Relaxed structures: amorphous Si74Sc26 oxynitride with 9% N

A learned potential made each cell by melting and quenching, and set its density. DFT then relaxed only the atoms.

A cell of the glass (N5O47Sc7Si22), relaxed in r2SCAN:
81
Lattice="10.3892 0 0 0 10.3892 0 0 0 10.3892" pbc="T T T"
Sc 9.834 9.313 0
Si 4.487 9.713 0.04
Si 0.666 5.13 0.376
O 8.365 7.54 0.358
O 4.648 5.177 0.701
O 6.185 2.82 0.761
O 3.905 8.437 0.78
O 1.279 3.703 0.893
O 0.822 8.339 0.968
O 5.164 0.486 1.077
O 8.244 10.142 1.275
Sc 4.005 6.697 1.662
Si 5.587 1.827 1.915
N 0.698 5.755 1.976
Si 0.708 7.438 2.275
Sc 7.69 7.867 2.27
Si 1.471 4.289 2.453
O 5.748 7.102 2.614
O 4.353 2.435 2.706
Si 8.124 0.388 2.803
O 6.851 1.415 2.829
O 3.008 4.675 2.94
O 9.494 1.211 3.046
O 9.691 7.869 2.951
O 2.055 7.64 3.234
O 5.66 4.602 3.378
O 0.832 3.235 3.462
Si 4.274 3.795 3.589
O 7.797 6.446 3.797
Si 6.193 6.08 3.897
N 7.759 9.475 3.86
Si 10.335 2.064 4.149
O 0.974 1.053 4.878
Si 1.781 7.584 4.882
Sc 9.11 7.836 4.895
O 0.999 6.091 4.984
O 9.234 2.767 5.086
O 3.96 3.331 5.065
N 5.504 6.403 5.335
N 0.598 8.671 5.341
Si 6.92 9.606 5.344
O 5.348 9.207 5.358
O 3.171 7.759 5.645
Si 4.773 7.75 5.934
Si 0.767 10.232 5.961
O 7.181 0.583 6.205
O 7.236 4.224 6.236
O 7.702 8.467 6.267
Si 8.65 3.552 6.394
O 1.789 3.865 6.351
Si 0.879 5.175 6.35
O 9.714 0.152 6.61
Si 3.386 3.558 6.567
O 9.747 4.754 6.675
O 1.919 10.348 7.086
Si 8.422 0.8 7.261
O 4.125 4.738 7.303
Sc 6 5.354 7.308
O 3.51 2.143 7.351
O 1.365 6.264 7.414
O 5.186 7.67 7.528
O 8.633 2.377 7.568
Sc 6.852 8.409 8.198
O 7.729 6.607 8.401
O 8.157 10.302 8.644
O 5.778 1.456 8.657
O 2.255 8.356 8.734
Si 2.052 9.982 8.661
Si 4.185 1.728 8.754
Si 1.33 7.077 8.768
O 10.129 7.56 8.976
O 6.238 4.467 9.097
N 3.495 0.232 9.339
O 0.693 0.003 9.425
Si 8.865 6.587 9.526
O 4.011 2.97 9.799
O 5.957 9.342 9.775
O 1.735 6 9.91
Sc 6.912 0.787 10.004
O 9.604 5.208 10.004
Si 5.257 3.959 10.219

A cell of the glass (N4O48Sc8Si21), relaxed in r2SCAN:
81
Lattice="10.3742 0 0 0 10.3742 0 0 0 10.3742" pbc="T T T"
Si 8.44 8.311 0.015
Si 5.601 9.124 0.413
O 0.129 3.057 0.708
Si 8.797 3.079 0.675
O 9.467 7.274 0.708
O 4.42 8.034 0.675
O 1.733 7.818 0.894
O 7.111 8.657 0.929
O 8.078 1.704 1.027
O 2.605 1.325 1.057
Sc 4.454 4.331 1.088
N 5.193 0.122 1.249
O 0.872 5.462 1.525
Si 0.469 7.031 1.507
Si 3.945 1.09 1.9
O 4.859 2.517 1.929
Si 0.165 4.113 2.031
N 8.832 4.173 2.035
Sc 6.588 1.275 2.165
O 3.992 5.648 2.481
O 6.324 4.854 2.788
O 0.121 7.484 2.989
Si 7.736 4.258 3.323
O 0.832 3.53 3.359
O 3.786 0.731 3.498
Si 5.201 5.842 3.511
O 7.413 2.648 3.7
O 5.822 7.313 3.756
O 6.986 0.22 4.095
Si 0.108 7.807 4.543
Sc 7.047 8.555 4.517
O 8.196 5.025 4.632
O 9.377 1.067 4.835
Si 7.863 1.457 4.76
O 0.851 9.177 4.832
Si 1.175 3.339 4.944
O 4.904 5.201 5.002
O 8.899 7.97 5.04
O 1.713 1.817 5.198
O 2.467 4.304 5.215
O 0.848 6.544 5.309
Sc 3.479 0.947 5.38
Si 3.915 4.326 5.894
Sc 0.441 0.297 5.952
O 10.353 3.626 5.953
O 4.394 2.696 6.089
O 7.397 2.065 6.21
Sc 8.693 4.572 6.454
O 6.704 8.519 6.57
O 2.373 10.222 6.768
Si 0.86 6.394 6.936
O 5.586 0.374 7.051
O 4.172 8.458 7.128
O 9.648 6.252 7.242
Sc 8.571 7.946 7.238
O 1.546 7.775 7.427
O 9.676 9.655 7.442
Si 6.747 1.453 7.588
N 3.981 4.531 7.6
Si 2.675 8.908 7.637
Si 5.562 9.162 7.556
O 7.191 4.894 7.677
Si 4.36 2.861 7.842
O 1.507 5.235 7.859
O 3.207 1.936 8.405
N 5.935 2.645 8.447
O 7.911 0.801 8.465
Si 9.414 0.22 8.782
Si 2.868 5.107 8.756
O 0.213 1.295 8.851
Si 6.772 4.103 9.006
O 7.96 7.697 9.009
O 5.738 9.234 9.142
O 2.755 9.12 9.249
O 3.189 6.536 9.41
O 8.234 3.663 9.661
Sc 1.807 2.109 9.842
O 2.813 4.058 10.013
O 5.819 4.732 10.131
O 9.295 9.678 10.111
Si 3.01 7.878 10.291

A cell of the glass (N5O45Sc7Si21), relaxed in r2SCAN:
78
Lattice="10.2558 0 0 0 10.2558 0 0 0 10.2558" pbc="T T T"
O 6.803 6.542 0.007
O 3.843 6.092 0.182
Si 2.152 8.563 0.184
O 0.934 9.556 0.312
N 7.007 9.314 0.421
Sc 9.282 9.706 0.425
Si 3.945 2.634 0.752
O 5.12 3.708 0.773
O 4.692 1.186 1.151
Si 8.474 3.408 1.202
Sc 5.483 5.626 1.167
O 10.09 3.146 1.333
O 3.076 8.526 1.496
O 7.632 2.068 1.587
O 2.597 2.95 1.61
Si 7.167 8.985 2.139
Si 1.139 3.148 2.315
O 7.932 4.471 2.341
N 8.877 9.207 2.438
O 6.814 7.477 2.565
Si 4.86 0.801 2.776
O 6.081 9.992 2.865
O 1.082 4.567 3.082
Si 2.913 8.85 3.078
O 1.014 1.866 3.332
O 5.252 5.612 3.279
N 3.3 0.243 3.366
O 1.331 8.302 3.439
O 5.287 2.171 3.478
Sc 7.582 6.004 3.586
Si 9.83 8.526 3.649
O 4.033 7.966 3.82
Sc 7.073 2.686 3.886
O 9.505 6.92 3.948
Sc 1.246 6.094 4.15
Si 2.238 1.29 4.262
Si 4.48 6.492 4.405
O 2.997 2.611 4.79
O 3.02 5.937 4.853
O 7.264 4.532 4.992
O 9.738 9.304 5.06
O 1.639 0.434 5.498
O 7.13 1.647 5.526
N 5.718 6.652 5.735
Si 3.877 2.829 6.136
O 4.931 4.054 6.073
O 6.192 9.52 6.105
Si 6.238 5.002 6.184
Si 0.491 9.802 6.241
O 4.637 1.441 6.439
Si 6.177 0.856 6.57
Si 5.609 8.137 6.716
O 3.994 8.384 6.761
N 1.133 8.462 7.082
O 9.847 0.498 7.197
O 2.737 3.243 7.215
O 6.958 4.802 7.627
Si 2.697 8.124 7.648
O 8.902 2.961 7.679
O 2.568 6.501 8.009
O 9.433 5.503 8.139
O 6.488 0.996 8.165
O 6.317 7.978 8.168
Si 9.666 1.669 8.291
Si 8.348 4.331 8.365
Sc 0.033 7.171 8.453
Si 2.217 3.02 8.712
O 0.89 2.128 8.776
O 3.025 8.82 9.107
O 8.791 8.132 9.281
O 1.901 4.459 9.429
O 3.429 2.313 9.506
Si 2.57 5.917 9.542
O 8.846 1.088 9.577
Si 7.137 7.943 9.586
O 8.111 3.926 9.944
Sc 6.725 1.095 10.083
O 1.427 7.027 10.163

A cell of the glass (N4O48Sc8Si21), relaxed in r2SCAN:
81
Lattice="10.3742 0 0 0 10.3742 0 0 0 10.3742" pbc="T T T"
O 10.003 0.6 0.16
O 6.493 2.419 0.774
Si 2.478 3.161 0.845
O 3.138 1.647 0.905
O 2.679 8.68 0.871
N 0.75 3.111 1.079
O 7.67 7.002 1.12
Si 7.613 5.404 1.209
Si 3.436 7.307 1.188
O 8.765 9.253 1.333
O 4.969 7.736 1.61
O 5.034 0.033 1.72
O 8.998 4.765 1.749
Sc 4.974 2.061 1.866
O 3.345 3.844 2.033
O 6.352 5.069 2.158
Si 8.114 8.109 2.222
Si 10.196 3.86 2.362
O 2.684 6.684 2.48
Si 5.271 9.022 2.545
O 6.85 8.842 3.085
O 9.481 2.66 3.211
O 9.033 7.404 3.305
O 0.683 4.838 3.361
O 5.755 3.087 3.633
Sc 2.86 5.127 3.584
Si 6.041 4.743 3.686
O 4.366 9.007 3.868
O 4.716 5.39 4.258
Sc 0.039 6.65 4.387
O 7.402 4.942 4.53
Si 9.653 2.049 4.711
O 3.519 2.462 4.65
O 0.614 8.77 4.712
Sc 2.687 8.809 4.753
O 5.763 0.927 4.927
O 0.916 1.947 4.918
N 8.985 0.518 4.974
Si 5.133 2.373 4.99
O 2.009 6.411 5.242
Sc 7.112 9.909 5.274
Si 2.349 1.809 5.618
Si 9.913 9.633 5.642
O 9.016 3.192 5.719
O 2.845 0.268 5.817
Si 8.33 4.654 5.822
O 9.406 5.857 5.986
O 8.682 8.614 6.096
O 5.435 3.258 6.295
O 3.34 8.102 6.551
Si 2.281 6.874 6.79
O 2.388 2.753 6.937
O 0.368 10.059 6.985
O 7.378 4.829 7.134
O 6.138 9.791 7.098
O 0.888 7.534 7.366
Sc 3.964 9.887 7.484
Si 6.067 3.975 7.608
Sc 8.863 7.323 7.682
O 2.713 5.754 7.829
Si 0.797 9.018 8.201
O 5.028 4.925 8.379
O 7.143 7.737 8.402
Si 2.518 2.413 8.521
O 3.603 1.212 8.601
O 6.596 2.789 8.558
Si 6.522 9.211 8.61
O 2.264 9.433 8.705
O 1.014 2.026 9.003
Si 3.584 5.193 9.089
N 9.821 8.632 9.121
O 5.005 9.306 9.236
O 7.583 10.108 9.487
N 2.908 3.713 9.606
O 8.908 2.777 9.827
Si 7.333 3.104 9.966
O 7.312 4.738 10.148
Si 10.328 2.136 10.225
Si 9.04 9.708 10.172
O 3.587 6.255 10.306
Sc 3.503 10.182 10.368

A cell of the glass (N5O45Sc7Si21), relaxed in r2SCAN:
78
Lattice="10.2558 0 0 0 10.2558 0 0 0 10.2558" pbc="T T T"
Si 9.898 9.403 0.014
O 6.79 10.123 0.028
O 1.825 6.521 0.25
O 9.762 4.707 0.385
Si 9.352 3.16 0.549
Si 4.382 4.727 0.751
O 5.714 5.641 0.774
O 0.96 9.93 0.826
O 7.836 2.743 0.903
O 4.316 0.485 1.029
Sc 6.113 1.834 0.981
Sc 9.728 6.446 1.01
O 4.762 3.234 1.113
Si 6.94 6.579 1.096
O 8.838 8.984 1.24
Si 7.236 9.404 1.43
O 6.338 8.052 1.549
Si 2.443 6.777 1.762
O 10.208 2.696 1.911
O 3.395 5.465 1.86
O 8.106 6.21 2.103
O 3.174 8.208 2.088
N 6.649 0.247 2.537
N 0.975 7.077 2.656
Sc 4.438 9.745 2.668
Sc 1.234 9.225 2.777
O 2.701 0.294 3.401
Si -0.001 3.239 3.447
O 0.533 4.751 3.595
Si 0.67 6.248 4.14
Si 6.702 0.634 4.192
O 1.163 2.419 4.225
O 8.804 3.225 4.164
O 6.411 2.231 4.303
N 0.467 10.092 4.523
Si 1.736 0.955 4.568
O 5.375 10.099 4.778
O 8.069 0.293 4.948
Si 7.384 3.382 4.944
O 9.621 6.74 4.932
O 6.617 4.782 4.974
O 1.974 6.427 5.128
O 7.149 7.575 5.531
Si 9.487 10.247 5.68
O 2.638 1.027 5.911
Sc 5.759 6.268 5.928
Si 8.662 7.421 6.065
O 3.989 7.769 6.243
O 7.669 2.95 6.499
Si 2.803 6.668 6.492
O 9.332 8.839 6.467
Sc 4.99 9.561 6.715
O 9.769 1.177 6.802
O 3.733 5.341 6.802
O 8.715 6.495 7.419
Si 2.735 1.433 7.483
O 2.882 3.045 7.626
O 5.395 3.553 7.68
O 1.762 6.832 7.733
O 6.697 9.696 7.658
O 6.121 6.348 7.839
Si 6.952 3.201 7.904
O 4.047 0.593 8.011
Si 3.952 4.192 7.966
Si 10.18 1.263 8.402
N 1.548 0.912 8.537
Si 7.557 6.024 8.452
O 7.65 4.415 8.707
Si 7.429 0.241 8.82
O 6.968 1.823 8.775
N 9.117 0.074 9.115
Si 1.708 7.498 9.206
O 9.83 2.547 9.344
O 2.886 8.545 9.298
O 3.793 4.784 9.464
O 0.143 7.983 9.581
Sc 2.88 0.098 9.943
O 7.791 6.772 9.915

A cell of the glass (N5O45Sc7Si21), relaxed in r2SCAN:
78
Lattice="10.2558 0 0 0 10.2558 0 0 0 10.2558" pbc="T T T"
O 9.332 2.42 0.062
Si 8.92 6.734 0.131
Si 8.384 3.761 0.211
O 5.326 8.287 0.314
N 0.665 0.053 0.682
O 3.814 6.258 0.914
Si 4.961 9.855 0.857
O 3.362 9.888 1.058
Si 10.163 1.581 1.221
O 4.889 3.047 1.173
Si 2.226 6.303 1.192
Si 5.049 7.08 1.448
O 6.335 6.117 1.483
O 1.794 7.848 1.619
Si 1.901 9.51 1.707
O 9.048 6.739 1.779
O 0.884 2.747 1.871
N 7.896 3.892 1.925
O 1.985 5.129 2.303
O 5.718 9.904 2.306
O 9.001 1.356 2.374
Si 5.131 2.891 2.739
Si 6.83 5.105 2.667
O 4.675 7.736 2.895
Si 7.973 2.462 2.977
Si 1.031 3.985 2.974
O 6.447 1.962 3.091
O 1.767 10.152 3.16
O 5.555 4.365 3.328
O 3.842 2.307 3.429
Si 9.188 6.336 3.398
N 10.035 4.899 3.671
Si 5.303 9.068 3.652
N 7.532 6.062 3.924
Sc 2.539 1.317 4.301
O 9.907 7.478 4.336
O 1.373 3.132 4.372
O 8.386 2.725 4.571
O 6.478 8.466 4.628
O 4.403 10.011 4.635
Si 6.651 6.905 5.189
Sc 10.185 4.124 5.554
O 5.087 6.453 5.559
Si 0.103 7.648 5.898
Si 7.808 2.371 6.111
O 1.6 8.326 6.116
O 3.189 1.73 6.281
O 6.27 1.977 6.349
Sc 4.901 0.48 6.433
O 8.721 1.085 6.542
O 3.854 4.372 6.543
O 9.329 8.727 6.517
O 0.099 6.144 6.637
O 7.394 6.766 6.625
O 8.374 3.772 6.807
Si 4.353 5.86 6.901
Si 3.01 3.115 7.187
O 1.442 3.691 7.283
Si 8.578 9.914 7.315
Si 2.606 8.312 7.426
O 4.063 9.067 7.42
O 3.023 6.698 7.468
O 6.995 9.568 7.561
Sc 7.493 5.284 8.1
O 5.448 5.981 8.121
Sc 0.778 5.258 8.472
Sc 6.122 8.017 8.48
O 3.698 2.768 8.587
O 1.685 8.896 8.663
O 9.444 10.096 8.686
O 7.071 3.637 9.462
O 7.574 7.106 9.478
Si 0.328 9.318 9.528
Sc 5.303 2.534 9.681
N 9.156 5.144 9.704
O 9.982 7.846 9.884
O 5.513 0.567 9.983
O 1.61 5.848 10.04
